Relaxed structures from a DFT study of the etch step *Hf + *OH + HF(g) → *Hf-F + H2O(g) (HF turning OH into H2O) on hydroxylated monoclinic HfO2(001), with 7.6 bridging OH per nm²

They can include metastable forms and reference structures, such as a clean host or a free molecule. Learned potentials proposed many of the starting structures, and made any amorphous part.

A slab (FH17Hf32O72), relaxed in r2SCAN+rVV10 with the first 36 atoms held:
122
Lattice="10.179 0 0 0 10.3684 0 0 0 27.5" pbc="T T F"
H 3.292 1.962 6
H 8.381 1.962 6.001
H 3.289 7.146 6
H 8.379 7.145 6
O 3.831 1.323 6.473
O 8.92 1.323 6.473
O 3.829 6.508 6.472
O 8.919 6.507 6.472
H 0.565 0.193 6.641
H 5.654 0.192 6.641
H 0.564 5.377 6.64
H 5.653 5.374 6.643
O 4.339 3.886 6.775
O 9.429 3.885 6.775
O 4.34 9.069 6.774
O 9.429 9.069 6.774
O 1.188 0.791 7.1
O 6.277 0.791 7.099
O 1.187 5.975 7.099
O 6.276 5.973 7.1
Hf 2.993 4.966 7.691
Hf 8.083 4.966 7.691
Hf 2.994 10.15 7.691
Hf 8.083 10.15 7.691
Hf 5.069 2.405 7.925
Hf 10.159 2.406 7.924
Hf 5.069 7.59 7.924
Hf 10.158 7.59 7.924
O 1.733 3.438 8.218
O 6.823 3.437 8.218
O 1.733 8.621 8.218
O 6.823 8.621 8.218
O 3.591 1.225 9.029
O 8.681 1.225 9.029
O 3.591 6.409 9.028
O 8.681 6.409 9.028
O 4.034 3.888 9.311
O 9.123 3.887 9.315
O 4.036 9.071 9.313
O 9.121 9.068 9.316
O 0.818 1.639 9.826
O 5.906 1.643 9.837
O 0.817 6.825 9.831
O 5.903 6.829 9.834
Hf 2.46 2.774 10.198
Hf 7.552 2.774 10.205
Hf 2.465 7.952 10.201
Hf 7.548 7.957 10.207
Hf 9.79 0.218 10.65
Hf 4.707 0.213 10.658
Hf 4.699 5.402 10.654
Hf 9.786 5.407 10.658
O 1.292 4.261 10.945
O 6.389 4.263 10.945
O 1.296 9.432 10.946
O 6.392 9.44 10.962
O 3.135 1.328 11.592
O 8.221 1.326 11.598
O 3.135 6.514 11.598
O 8.215 6.518 11.602
O 3.615 3.845 11.869
O 8.707 3.848 11.884
O 3.629 9.021 11.883
O 8.715 9.032 11.895
O 0.378 0.91 12.501
O 5.451 0.894 12.542
O 0.362 6.106 12.534
O 5.457 6.088 12.532
Hf 2.05 4.953 12.82
Hf 7.148 4.951 12.821
Hf 2.052 10.121 12.815
Hf 7.155 10.137 12.847
Hf 4.264 2.392 13.249
Hf 9.387 2.382 13.263
Hf 4.298 7.581 13.279
Hf 9.376 7.6 13.282
O 0.852 3.523 13.617
O 5.942 3.503 13.601
O 0.861 8.695 13.64
O 5.977 8.673 13.642
O 2.695 1.268 14.156
O 7.801 1.299 14.175
O 2.725 6.46 14.174
O 7.815 6.467 14.18
O 3.167 3.937 14.433
O 3.174 9.115 14.44
O 8.255 3.938 14.472
O 8.28 9.163 14.493
O 10.102 1.725 15.18
O 4.954 1.773 15.228
O 5.026 6.915 15.28
O 10.091 6.934 15.274
Hf 1.677 2.738 15.535
Hf 6.711 2.737 15.496
Hf 1.68 7.945 15.552
Hf 6.784 7.945 15.561
Hf 3.741 0.201 15.782
Hf 3.751 5.385 15.792
Hf 8.873 5.386 15.771
Hf 8.824 0.269 15.893
O 0.511 4.399 16.304
O 5.554 9.564 16.31
O 5.61 4.405 16.357
O 0.467 9.549 16.363
O 7.245 1.204 16.643
H 6.238 5.126 16.612
O 2.416 1.294 16.711
O 7.487 6.39 16.73
O 2.405 6.469 16.716
H 6.18 10.252 16.662
H 1.13 4.996 16.774
H 1.063 10.124 16.881
O 8.157 3.681 17.042
O 2.938 3.838 16.987
O 2.913 9.029 17.002
O 7.997 9.006 17.032
H 8.999 2.514 17.489
H 3.425 3.182 17.491
H 3.458 8.391 17.468
H 8.568 8.395 17.503
F 9.538 1.695 17.716
H 7.685 3.948 17.839

A slab (FH17Hf32O72), relaxed in r2SCAN+rVV10 with the first 36 atoms held:
122
Lattice="10.179 0 0 0 10.3684 0 0 0 27.5" pbc="T T F"
H 3.292 1.962 6
H 8.381 1.962 6.001
H 3.289 7.146 6
H 8.379 7.145 6
O 3.831 1.323 6.473
O 8.92 1.323 6.473
O 3.829 6.508 6.472
O 8.919 6.507 6.472
H 0.565 0.193 6.641
H 5.654 0.192 6.641
H 0.564 5.377 6.64
H 5.653 5.374 6.643
O 4.339 3.886 6.775
O 9.429 3.885 6.775
O 4.34 9.069 6.774
O 9.429 9.069 6.774
O 1.188 0.791 7.1
O 6.277 0.791 7.099
O 1.187 5.975 7.099
O 6.276 5.973 7.1
Hf 2.993 4.966 7.691
Hf 8.083 4.966 7.691
Hf 2.994 10.15 7.691
Hf 8.083 10.15 7.691
Hf 5.069 2.405 7.925
Hf 10.159 2.406 7.924
Hf 5.069 7.59 7.924
Hf 10.158 7.59 7.924
O 1.733 3.438 8.218
O 6.823 3.437 8.218
O 1.733 8.621 8.218
O 6.823 8.621 8.218
O 3.591 1.225 9.029
O 8.681 1.225 9.029
O 3.591 6.409 9.028
O 8.681 6.409 9.028
O 4.034 3.887 9.311
O 9.124 3.887 9.31
O 4.036 9.071 9.312
O 9.12 9.071 9.321
O 0.814 1.643 9.837
O 5.906 1.642 9.833
O 0.817 6.827 9.831
O 5.904 6.829 9.834
Hf 2.463 2.77 10.201
Hf 7.552 2.772 10.201
Hf 2.463 7.956 10.2
Hf 7.549 7.957 10.207
Hf 4.706 0.216 10.657
Hf 9.788 0.219 10.658
Hf 4.698 5.401 10.653
Hf 9.789 5.404 10.653
O 1.295 4.256 10.946
O 6.387 4.26 10.944
O 1.3 9.447 10.941
O 6.392 9.443 10.957
O 3.134 1.325 11.599
O 8.219 1.329 11.596
O 3.131 6.514 11.593
O 8.218 6.514 11.6
O 3.617 3.839 11.875
O 8.712 3.841 11.872
O 3.628 9.023 11.874
O 8.71 9.029 11.906
O 0.362 0.904 12.537
O 5.458 0.901 12.535
O 0.361 6.089 12.526
O 5.453 6.09 12.529
Hf 2.054 4.946 12.816
Hf 7.143 4.95 12.818
Hf 2.051 10.125 12.818
Hf 7.155 10.138 12.84
Hf 4.272 2.388 13.269
Hf 9.382 2.41 13.265
Hf 4.298 7.589 13.264
Hf 9.372 7.573 13.284
O 0.858 3.518 13.634
O 5.935 3.509 13.615
O 0.868 8.669 13.602
O 5.972 8.686 13.633
O 2.687 1.273 14.172
O 7.826 1.287 14.166
O 2.737 6.455 14.159
O 7.788 6.465 14.179
O 3.17 3.939 14.443
O 8.253 3.951 14.425
O 3.18 9.122 14.429
O 8.274 9.136 14.523
O 4.976 1.752 15.239
O 10.11 6.898 15.241
O 10.078 1.785 15.287
O 5.015 6.944 15.276
Hf 6.744 2.75 15.512
Hf 1.695 7.918 15.51
Hf 1.682 2.769 15.563
Hf 6.747 7.966 15.567
Hf 3.725 0.214 15.793
Hf 8.859 0.263 15.835
Hf 3.757 5.391 15.787
Hf 8.836 5.389 15.787
O 0.497 9.522 16.238
O 5.574 4.39 16.338
O 5.559 9.593 16.336
O 0.476 4.4 16.357
O 7.334 1.222 16.656
O 2.427 1.328 16.732
O 2.409 6.467 16.707
O 7.546 6.526 16.734
H 6.186 10.288 16.665
H 1.101 5.013 16.796
H 6.189 4.945 16.851
H 1.016 10 16.906
O 8 3.809 16.965
O 2.925 3.867 17.006
O 2.895 9.025 16.988
O 8.026 9.053 17.167
H 8.548 8.266 17.371
H 3.442 3.206 17.473
H 8.494 3.214 17.533
H 3.414 8.396 17.494
H 8.676 10.069 18.103
F 9.34 0.439 18.173

A slab (FH17Hf32O72), relaxed in r2SCAN+rVV10 with the first 36 atoms held:
122
Lattice="10.179 0 0 0 10.3684 0 0 0 27.5" pbc="T T F"
H 3.292 1.962 6
H 8.381 1.962 6.001
H 3.289 7.146 6
H 8.379 7.145 6
O 3.831 1.323 6.473
O 8.92 1.323 6.473
O 3.829 6.508 6.472
O 8.919 6.507 6.472
H 0.565 0.193 6.641
H 5.654 0.192 6.641
H 0.564 5.377 6.64
H 5.653 5.374 6.643
O 4.339 3.886 6.775
O 9.429 3.885 6.775
O 4.34 9.069 6.774
O 9.429 9.069 6.774
O 1.188 0.791 7.1
O 6.277 0.791 7.099
O 1.187 5.975 7.099
O 6.276 5.973 7.1
Hf 2.993 4.966 7.691
Hf 8.083 4.966 7.691
Hf 2.994 10.15 7.691
Hf 8.083 10.15 7.691
Hf 5.069 2.405 7.925
Hf 10.159 2.406 7.924
Hf 5.069 7.59 7.924
Hf 10.158 7.59 7.924
O 1.733 3.438 8.218
O 6.823 3.437 8.218
O 1.733 8.621 8.218
O 6.823 8.621 8.218
O 3.591 1.225 9.029
O 8.681 1.225 9.029
O 3.591 6.409 9.028
O 8.681 6.409 9.028
O 4.034 3.885 9.312
O 9.122 3.887 9.314
O 4.034 9.071 9.313
O 9.121 9.071 9.318
O 0.816 1.641 9.832
O 5.909 1.636 9.828
O 0.817 6.826 9.831
O 5.909 6.822 9.826
Hf 2.462 2.771 10.203
Hf 7.551 2.77 10.202
Hf 2.461 7.956 10.202
Hf 7.55 7.954 10.205
Hf 4.7 0.219 10.655
Hf 9.789 0.22 10.657
Hf 4.701 5.402 10.652
Hf 9.788 5.405 10.655
O 1.297 4.258 10.947
O 6.382 4.249 10.953
O 1.294 9.439 10.951
O 6.381 9.432 10.96
O 3.133 1.327 11.597
O 8.22 1.33 11.599
O 3.132 6.512 11.596
O 8.222 6.515 11.596
O 3.624 3.841 11.881
O 8.71 3.845 11.881
O 3.62 9.026 11.881
O 8.708 9.029 11.897
O 0.369 0.913 12.525
O 5.464 0.92 12.521
O 0.366 6.098 12.529
O 5.465 6.108 12.513
Hf 2.055 4.949 12.819
Hf 7.143 4.947 12.824
Hf 2.055 10.133 12.822
Hf 7.142 10.132 12.83
Hf 4.294 2.399 13.275
Hf 9.379 2.402 13.27
Hf 4.283 7.576 13.27
Hf 9.378 7.583 13.281
O 0.858 3.517 13.623
O 5.939 3.529 13.645
O 0.85 8.707 13.635
O 5.925 8.724 13.653
O 2.72 1.279 14.169
O 7.802 1.276 14.171
O 2.71 6.465 14.169
O 7.8 6.458 14.169
O 3.171 3.943 14.445
O 3.17 9.125 14.449
O 8.263 3.937 14.453
O 8.251 9.115 14.484
O 10.111 1.746 15.241
O 5.027 6.891 15.227
O 5.022 1.732 15.261
O 10.098 6.936 15.266
Hf 1.681 2.765 15.541
Hf 1.679 7.95 15.546
Hf 6.743 7.955 15.544
Hf 6.77 2.766 15.561
Hf 3.743 0.218 15.795
Hf 8.841 0.247 15.79
Hf 3.745 5.395 15.795
Hf 8.83 5.412 15.794
O 0.467 4.39 16.333
O 0.457 9.566 16.343
O 5.549 4.371 16.372
O 5.511 9.492 16.364
O 2.411 1.311 16.714
O 7.58 1.369 16.735
O 2.423 6.499 16.719
O 7.531 6.55 16.723
H 1.08 4.963 16.832
H 6.156 4.908 16.911
H 1.071 10.121 16.861
O 2.895 3.862 17.005
O 7.978 3.912 17.023
O 2.87 9.061 17.018
O 8.021 9.088 17.107
H 5.798 9.749 17.266
H 8.611 8.385 17.402
H 3.411 3.222 17.5
H 8.484 3.257 17.51
H 3.386 8.416 17.509
H 7.215 9.562 18.273
F 6.456 9.824 18.838

A slab (FH15Hf32O71), relaxed in r2SCAN+rVV10 with the first 36 atoms held:
119
Lattice="10.179 0 0 0 10.3684 0 0 0 27.5" pbc="T T F"
H 3.292 1.962 6
H 8.381 1.962 6.001
H 3.289 7.146 6
H 8.379 7.145 6
O 3.831 1.323 6.473
O 8.92 1.323 6.473
O 3.829 6.508 6.472
O 8.919 6.507 6.472
H 0.565 0.193 6.641
H 5.654 0.192 6.641
H 0.564 5.377 6.64
H 5.653 5.374 6.643
O 4.339 3.886 6.775
O 9.429 3.885 6.775
O 4.34 9.069 6.774
O 9.429 9.069 6.774
O 1.188 0.791 7.1
O 6.277 0.791 7.099
O 1.187 5.975 7.099
O 6.276 5.973 7.1
Hf 2.993 4.966 7.691
Hf 8.083 4.966 7.691
Hf 2.994 10.15 7.691
Hf 8.083 10.15 7.691
Hf 5.069 2.405 7.925
Hf 10.159 2.406 7.924
Hf 5.069 7.59 7.924
Hf 10.158 7.59 7.924
O 1.733 3.438 8.218
O 6.823 3.437 8.218
O 1.733 8.621 8.218
O 6.823 8.621 8.218
O 3.591 1.225 9.029
O 8.681 1.225 9.029
O 3.591 6.409 9.028
O 8.681 6.409 9.028
O 4.033 3.887 9.313
O 9.122 3.887 9.314
O 4.033 9.071 9.312
O 9.124 9.071 9.312
O 0.817 1.64 9.83
O 5.905 1.642 9.832
O 0.816 6.824 9.832
O 5.906 6.824 9.831
Hf 2.462 2.771 10.203
Hf 7.552 2.771 10.204
Hf 2.462 7.955 10.202
Hf 7.552 7.956 10.202
Hf 4.699 0.218 10.655
Hf 9.79 0.219 10.654
Hf 4.7 5.403 10.655
Hf 9.788 5.402 10.657
O 1.295 9.439 10.949
O 6.387 9.444 10.944
O 1.296 4.256 10.95
O 6.384 4.254 10.952
O 3.13 1.328 11.598
O 8.22 1.326 11.6
O 3.129 6.511 11.598
O 8.219 6.511 11.598
O 3.623 3.84 11.881
O 8.709 3.839 11.884
O 3.621 9.024 11.878
O 8.713 9.025 11.876
O 0.369 0.913 12.524
O 5.456 0.913 12.527
O 0.365 6.094 12.53
O 5.456 6.095 12.525
Hf 2.054 4.948 12.822
Hf 7.143 4.946 12.821
Hf 2.056 10.134 12.818
Hf 7.146 10.134 12.818
Hf 4.295 2.404 13.274
Hf 9.376 2.392 13.28
Hf 4.283 7.58 13.273
Hf 9.382 7.589 13.271
O 0.853 3.516 13.63
O 5.943 3.521 13.638
O 0.854 8.705 13.631
O 5.941 8.7 13.618
O 2.721 1.281 14.175
O 7.792 1.277 14.179
O 2.704 6.466 14.173
O 7.799 6.471 14.171
O 3.17 3.944 14.444
O 3.164 9.135 14.443
O 8.256 9.129 14.437
O 8.263 3.947 14.453
O 5.012 6.915 15.249
O 5.021 1.734 15.273
O 10.103 1.738 15.25
O 10.095 6.943 15.265
Hf 1.668 2.767 15.541
Hf 6.782 7.926 15.514
Hf 1.673 7.959 15.55
Hf 6.774 2.773 15.567
Hf 3.737 0.238 15.786
Hf 8.813 0.223 15.81
Hf 3.74 5.403 15.794
Hf 8.839 5.404 15.797
F 5.493 9.493 16.203
O 0.477 4.396 16.341
O 5.552 4.388 16.362
O 0.454 9.569 16.367
O 2.394 1.304 16.716
O 7.579 1.389 16.741
O 2.412 6.505 16.724
O 7.491 6.492 16.713
H 1.092 4.976 16.831
H 6.171 4.976 16.836
H 1.074 10.164 16.834
O 2.9 3.861 17.002
O 7.999 3.906 17.028
O 2.927 9.062 17.006
O 7.915 9.055 16.981
H 3.428 3.223 17.488
H 8.511 3.226 17.473
H 3.423 8.394 17.485
H 8.415 8.426 17.506

A slab (FH17Hf32O72), relaxed in r2SCAN+rVV10 with the first 36 atoms held:
122
Lattice="10.179 0 0 0 10.3684 0 0 0 25" pbc="T T F"
H 3.292 1.962 6
H 8.381 1.962 6.001
H 3.289 7.146 6
H 8.379 7.145 6
O 3.831 1.323 6.473
O 8.92 1.323 6.473
O 3.829 6.508 6.472
O 8.919 6.507 6.472
H 0.565 0.193 6.641
H 5.654 0.192 6.641
H 0.564 5.377 6.64
H 5.653 5.374 6.643
O 4.339 3.886 6.775
O 9.429 3.885 6.775
O 4.34 9.069 6.774
O 9.429 9.069 6.774
O 1.188 0.791 7.1
O 6.277 0.791 7.099
O 1.187 5.975 7.099
O 6.276 5.973 7.1
Hf 2.993 4.966 7.691
Hf 8.083 4.966 7.691
Hf 2.994 10.15 7.691
Hf 8.083 10.15 7.691
Hf 5.069 2.405 7.925
Hf 10.159 2.406 7.924
Hf 5.069 7.59 7.924
Hf 10.158 7.59 7.924
O 1.733 3.438 8.218
O 6.823 3.437 8.218
O 1.733 8.621 8.218
O 6.823 8.621 8.218
O 3.591 1.225 9.029
O 8.681 1.225 9.029
O 3.591 6.409 9.028
O 8.681 6.409 9.028
O 4.034 3.888 9.311
O 9.123 3.887 9.315
O 4.036 9.071 9.313
O 9.121 9.068 9.316
O 0.818 1.639 9.826
O 5.906 1.643 9.837
O 0.817 6.825 9.831
O 5.903 6.829 9.834
Hf 2.46 2.774 10.198
Hf 7.552 2.774 10.205
Hf 2.465 7.952 10.201
Hf 7.548 7.957 10.207
Hf 9.79 0.218 10.65
Hf 4.707 0.213 10.658
Hf 4.699 5.402 10.654
Hf 9.786 5.407 10.658
O 1.292 4.261 10.945
O 6.389 4.263 10.945
O 1.296 9.432 10.946
O 6.392 9.44 10.962
O 3.135 1.328 11.592
O 8.221 1.326 11.598
O 3.135 6.514 11.598
O 8.215 6.518 11.602
O 3.615 3.845 11.869
O 8.707 3.848 11.884
O 3.629 9.021 11.883
O 8.715 9.032 11.895
O 0.378 0.91 12.501
O 5.451 0.894 12.542
O 0.361 6.106 12.534
O 5.457 6.088 12.532
Hf 2.05 4.953 12.82
Hf 7.148 4.951 12.821
Hf 2.052 10.121 12.815
Hf 7.155 10.137 12.847
Hf 4.264 2.392 13.249
Hf 9.387 2.382 13.263
Hf 4.298 7.581 13.279
Hf 9.376 7.6 13.282
O 0.852 3.523 13.617
O 5.941 3.503 13.601
O 0.861 8.695 13.64
O 5.977 8.673 13.642
O 2.695 1.268 14.156
O 7.801 1.299 14.175
O 2.725 6.46 14.174
O 7.815 6.467 14.18
O 3.167 3.937 14.433
O 3.174 9.115 14.44
O 8.255 3.938 14.472
O 8.28 9.163 14.493
O 10.102 1.725 15.18
O 4.953 1.773 15.228
O 5.026 6.915 15.28
O 10.091 6.934 15.274
Hf 1.677 2.738 15.535
Hf 6.711 2.737 15.496
Hf 1.68 7.945 15.552
Hf 6.784 7.945 15.561
Hf 3.741 0.201 15.782
Hf 3.751 5.385 15.792
Hf 8.872 5.386 15.771
Hf 8.824 0.269 15.893
O 0.511 4.399 16.304
O 5.554 9.564 16.31
O 5.61 4.405 16.357
O 0.467 9.549 16.363
O 7.245 1.204 16.643
H 6.238 5.126 16.612
O 2.416 1.294 16.711
O 7.487 6.39 16.73
O 2.405 6.469 16.716
H 6.18 10.252 16.662
H 1.13 4.996 16.774
H 1.063 10.124 16.881
O 8.157 3.681 17.042
O 2.938 3.838 16.987
O 2.913 9.029 17.002
O 7.997 9.006 17.032
H 8.999 2.514 17.489
H 3.425 3.182 17.491
H 3.458 8.391 17.468
H 8.568 8.395 17.503
F 9.538 1.695 17.716
H 7.685 3.948 17.839

A slab (FH17Hf32O72), relaxed in r2SCAN+rVV10 with the first 36 atoms held:
122
Lattice="10.179 0 0 0 10.3684 0 0 0 25" pbc="T T F"
H 3.292 1.962 6
H 8.381 1.962 6.001
H 3.289 7.146 6
H 8.379 7.145 6
O 3.831 1.323 6.473
O 8.92 1.323 6.473
O 3.829 6.508 6.472
O 8.919 6.507 6.472
H 0.565 0.193 6.641
H 5.654 0.192 6.641
H 0.564 5.377 6.64
H 5.653 5.374 6.643
O 4.339 3.886 6.775
O 9.429 3.885 6.775
O 4.34 9.069 6.774
O 9.429 9.069 6.774
O 1.188 0.791 7.1
O 6.277 0.791 7.099
O 1.187 5.975 7.099
O 6.276 5.973 7.1
Hf 2.993 4.966 7.691
Hf 8.083 4.966 7.691
Hf 2.994 10.15 7.691
Hf 8.083 10.15 7.691
Hf 5.069 2.405 7.925
Hf 10.159 2.406 7.924
Hf 5.069 7.59 7.924
Hf 10.158 7.59 7.924
O 1.733 3.438 8.218
O 6.823 3.437 8.218
O 1.733 8.621 8.218
O 6.823 8.621 8.218
O 3.591 1.225 9.029
O 8.681 1.225 9.029
O 3.591 6.409 9.028
O 8.681 6.409 9.028
O 4.034 3.887 9.311
O 9.124 3.887 9.31
O 4.036 9.071 9.312
O 9.12 9.071 9.321
O 0.814 1.643 9.837
O 5.905 1.642 9.833
O 0.817 6.827 9.831
O 5.904 6.829 9.834
Hf 2.463 2.77 10.201
Hf 7.552 2.772 10.201
Hf 2.463 7.956 10.2
Hf 7.549 7.957 10.207
Hf 4.706 0.216 10.657
Hf 9.788 0.219 10.658
Hf 4.698 5.401 10.653
Hf 9.789 5.404 10.653
O 1.295 4.256 10.946
O 6.387 4.26 10.944
O 1.3 9.447 10.941
O 6.392 9.443 10.957
O 3.134 1.325 11.599
O 8.219 1.329 11.596
O 3.131 6.514 11.593
O 8.218 6.514 11.6
O 3.617 3.839 11.875
O 8.712 3.841 11.872
O 3.628 9.023 11.874
O 8.71 9.029 11.906
O 0.362 0.904 12.537
O 5.458 0.901 12.535
O 0.361 6.089 12.526
O 5.453 6.09 12.529
Hf 2.054 4.946 12.816
Hf 7.143 4.95 12.818
Hf 2.051 10.125 12.818
Hf 7.155 10.138 12.84
Hf 4.272 2.388 13.269
Hf 9.382 2.41 13.265
Hf 4.298 7.589 13.264
Hf 9.372 7.573 13.284
O 0.858 3.518 13.633
O 5.935 3.509 13.615
O 0.868 8.669 13.601
O 5.972 8.686 13.633
O 2.687 1.273 14.172
O 7.826 1.287 14.166
O 2.736 6.455 14.159
O 7.788 6.465 14.179
O 3.17 3.939 14.443
O 8.253 3.951 14.425
O 3.18 9.122 14.429
O 8.274 9.136 14.523
O 4.976 1.752 15.239
O 10.11 6.898 15.241
O 10.078 1.785 15.287
O 5.015 6.944 15.276
Hf 6.744 2.75 15.512
Hf 1.695 7.918 15.51
Hf 1.682 2.769 15.563
Hf 6.747 7.966 15.567
Hf 3.725 0.214 15.793
Hf 8.859 0.263 15.835
Hf 3.757 5.391 15.787
Hf 8.836 5.389 15.787
O 0.497 9.522 16.238
O 5.574 4.39 16.338
O 5.559 9.593 16.336
O 0.476 4.4 16.357
O 7.334 1.222 16.656
O 2.427 1.328 16.732
O 2.409 6.467 16.707
O 7.546 6.526 16.734
H 6.186 10.288 16.665
H 1.101 5.013 16.796
H 6.189 4.946 16.85
H 1.016 10.001 16.906
O 8 3.809 16.965
O 2.925 3.867 17.006
O 2.895 9.025 16.988
O 8.026 9.053 17.167
H 8.548 8.266 17.371
H 3.442 3.206 17.473
H 8.494 3.214 17.533
H 3.414 8.396 17.495
H 8.676 10.069 18.103
F 9.34 0.439 18.173

A slab (FH17Hf32O72), relaxed in r2SCAN+rVV10 with the first 36 atoms held:
122
Lattice="10.179 0 0 0 10.3684 0 0 0 25" pbc="T T F"
H 3.292 1.962 6
H 8.381 1.962 6.001
H 3.289 7.146 6
H 8.379 7.145 6
O 3.831 1.323 6.473
O 8.92 1.323 6.473
O 3.829 6.508 6.472
O 8.919 6.507 6.472
H 0.565 0.193 6.641
H 5.654 0.192 6.641
H 0.564 5.377 6.64
H 5.653 5.374 6.643
O 4.339 3.886 6.775
O 9.429 3.885 6.775
O 4.34 9.069 6.774
O 9.429 9.069 6.774
O 1.188 0.791 7.1
O 6.277 0.791 7.099
O 1.187 5.975 7.099
O 6.276 5.973 7.1
Hf 2.993 4.966 7.691
Hf 8.083 4.966 7.691
Hf 2.994 10.15 7.691
Hf 8.083 10.15 7.691
Hf 5.069 2.405 7.925
Hf 10.159 2.406 7.924
Hf 5.069 7.59 7.924
Hf 10.158 7.59 7.924
O 1.733 3.438 8.218
O 6.823 3.437 8.218
O 1.733 8.621 8.218
O 6.823 8.621 8.218
O 3.591 1.225 9.029
O 8.681 1.225 9.029
O 3.591 6.409 9.028
O 8.681 6.409 9.028
O 4.034 3.885 9.312
O 9.122 3.887 9.314
O 4.034 9.071 9.313
O 9.121 9.071 9.318
O 0.816 1.641 9.832
O 5.909 1.636 9.828
O 0.817 6.826 9.831
O 5.909 6.822 9.826
Hf 2.462 2.771 10.203
Hf 7.551 2.77 10.202
Hf 2.461 7.956 10.202
Hf 7.55 7.954 10.205
Hf 4.7 0.219 10.655
Hf 9.789 0.22 10.657
Hf 4.701 5.402 10.652
Hf 9.788 5.405 10.655
O 1.297 4.258 10.947
O 6.381 4.249 10.953
O 1.294 9.439 10.951
O 6.381 9.432 10.96
O 3.133 1.327 11.597
O 8.22 1.33 11.599
O 3.132 6.512 11.596
O 8.222 6.515 11.596
O 3.624 3.841 11.881
O 8.71 3.845 11.881
O 3.62 9.026 11.881
O 8.708 9.03 11.897
O 0.369 0.913 12.525
O 5.464 0.92 12.521
O 0.366 6.098 12.529
O 5.465 6.108 12.513
Hf 2.055 4.949 12.819
Hf 7.143 4.947 12.824
Hf 2.055 10.133 12.822
Hf 7.142 10.132 12.83
Hf 4.294 2.399 13.275
Hf 9.379 2.402 13.27
Hf 4.283 7.576 13.27
Hf 9.378 7.583 13.281
O 0.858 3.517 13.623
O 5.939 3.529 13.645
O 0.85 8.707 13.635
O 5.925 8.724 13.653
O 2.72 1.279 14.169
O 7.802 1.276 14.171
O 2.71 6.465 14.169
O 7.8 6.458 14.169
O 3.171 3.943 14.445
O 3.169 9.125 14.449
O 8.263 3.938 14.453
O 8.251 9.115 14.484
O 10.111 1.746 15.241
O 5.027 6.891 15.227
O 5.022 1.732 15.261
O 10.098 6.936 15.266
Hf 1.681 2.765 15.541
Hf 1.679 7.95 15.546
Hf 6.743 7.955 15.544
Hf 6.77 2.766 15.561
Hf 3.743 0.218 15.795
Hf 8.841 0.248 15.79
Hf 3.745 5.396 15.795
Hf 8.83 5.412 15.794
O 0.467 4.39 16.333
O 0.457 9.566 16.343
O 5.549 4.371 16.372
O 5.511 9.492 16.364
O 2.411 1.311 16.714
O 7.58 1.369 16.735
O 2.423 6.499 16.719
O 7.531 6.551 16.723
H 1.08 4.964 16.832
H 6.156 4.908 16.911
H 1.07 10.121 16.861
O 2.895 3.863 17.004
O 7.977 3.912 17.023
O 2.87 9.061 17.018
O 8.021 9.088 17.107
H 5.798 9.75 17.266
H 8.611 8.385 17.402
H 3.41 3.222 17.501
H 8.484 3.258 17.511
H 3.385 8.417 17.509
H 7.215 9.563 18.273
F 6.456 9.824 18.838

A slab (FH15Hf32O71), relaxed in r2SCAN+rVV10 with the first 36 atoms held:
119
Lattice="10.179 0 0 0 10.3684 0 0 0 25" pbc="T T F"
H 3.292 1.962 6
H 8.381 1.962 6.001
H 3.289 7.146 6
H 8.379 7.145 6
O 3.831 1.323 6.473
O 8.92 1.323 6.473
O 3.829 6.508 6.472
O 8.919 6.507 6.472
H 0.565 0.193 6.641
H 5.654 0.192 6.641
H 0.564 5.377 6.64
H 5.653 5.374 6.643
O 4.339 3.886 6.775
O 9.429 3.885 6.775
O 4.34 9.069 6.774
O 9.429 9.069 6.774
O 1.188 0.791 7.1
O 6.277 0.791 7.099
O 1.187 5.975 7.099
O 6.276 5.973 7.1
Hf 2.993 4.966 7.691
Hf 8.083 4.966 7.691
Hf 2.994 10.15 7.691
Hf 8.083 10.15 7.691
Hf 5.069 2.405 7.925
Hf 10.159 2.406 7.924
Hf 5.069 7.59 7.924
Hf 10.158 7.59 7.924
O 1.733 3.438 8.218
O 6.823 3.437 8.218
O 1.733 8.621 8.218
O 6.823 8.621 8.218
O 3.591 1.225 9.029
O 8.681 1.225 9.029
O 3.591 6.409 9.028
O 8.681 6.409 9.028
O 4.033 3.887 9.313
O 9.122 3.887 9.314
O 4.033 9.071 9.312
O 9.124 9.071 9.312
O 0.817 1.64 9.83
O 5.905 1.642 9.832
O 0.816 6.824 9.832
O 5.906 6.824 9.831
Hf 2.462 2.771 10.203
Hf 7.552 2.771 10.204
Hf 2.462 7.955 10.202
Hf 7.552 7.956 10.202
Hf 4.699 0.218 10.655
Hf 9.79 0.219 10.654
Hf 4.7 5.403 10.655
Hf 9.788 5.402 10.657
O 1.295 9.439 10.949
O 6.387 9.444 10.944
O 1.296 4.256 10.95
O 6.384 4.254 10.952
O 3.13 1.328 11.598
O 8.22 1.326 11.6
O 3.129 6.511 11.598
O 8.219 6.511 11.598
O 3.623 3.84 11.881
O 8.709 3.839 11.884
O 3.621 9.024 11.878
O 8.713 9.025 11.876
O 0.369 0.913 12.524
O 5.456 0.913 12.527
O 0.365 6.094 12.53
O 5.456 6.095 12.525
Hf 2.054 4.948 12.822
Hf 7.143 4.946 12.821
Hf 2.056 10.134 12.818
Hf 7.146 10.134 12.818
Hf 4.295 2.404 13.274
Hf 9.376 2.392 13.28
Hf 4.283 7.58 13.273
Hf 9.382 7.589 13.271
O 0.853 3.516 13.63
O 5.943 3.521 13.638
O 0.854 8.705 13.631
O 5.941 8.7 13.618
O 2.721 1.281 14.175
O 7.792 1.277 14.179
O 2.704 6.466 14.173
O 7.799 6.471 14.171
O 3.17 3.944 14.444
O 3.164 9.135 14.443
O 8.256 9.129 14.437
O 8.263 3.947 14.453
O 5.011 6.915 15.249
O 5.021 1.734 15.274
O 10.103 1.738 15.25
O 10.095 6.943 15.265
Hf 1.668 2.767 15.541
Hf 6.782 7.926 15.514
Hf 1.673 7.959 15.55
Hf 6.774 2.773 15.567
Hf 3.737 0.238 15.786
Hf 8.813 0.223 15.81
Hf 3.74 5.403 15.794
Hf 8.839 5.404 15.797
F 5.493 9.493 16.203
O 0.477 4.396 16.341
O 5.552 4.388 16.362
O 0.454 9.569 16.367
O 2.394 1.304 16.716
O 7.579 1.389 16.741
O 2.412 6.505 16.724
O 7.491 6.492 16.713
H 1.092 4.976 16.831
H 6.171 4.976 16.836
H 1.074 10.164 16.834
O 2.9 3.861 17.002
O 7.999 3.906 17.028
O 2.927 9.062 17.006
O 7.915 9.055 16.981
H 3.428 3.223 17.488
H 8.511 3.226 17.473
H 3.423 8.394 17.485
H 8.415 8.426 17.506
